Relaxed crystal structures

Ta6MnFe17Ga8 (I4mm), relaxed in r2SCAN:
{"group": "I4mm", "cell": {"a": 8.429, "c": 11.799}, "sites": [["Ta", "4b", 0, 0.5, 0], ["Ta", "8c", 0.2499, 0.2499, 0.25], ["Mn", "2a", 0, 0, 0.0081], ["Fe", "2a", 0, 0, 0.4897], ["Fe", "8d", 0.2401, 0, 0.6206], ["Fe", "8d", 0.2422, 0, 0.8791], ["Fe", "8d", 0.2436, 0, 0.3775], ["Fe", "8d", 0.2496, 0, 0.1247], ["Ga", "2a", 0, 0, 0.2466], ["Ga", "2a", 0, 0, 0.7511], ["Ga", "4b", 0, 0.5, 0.2502], ["Ga", "8c", 0.2483, 0.2483, 0.0007]]}
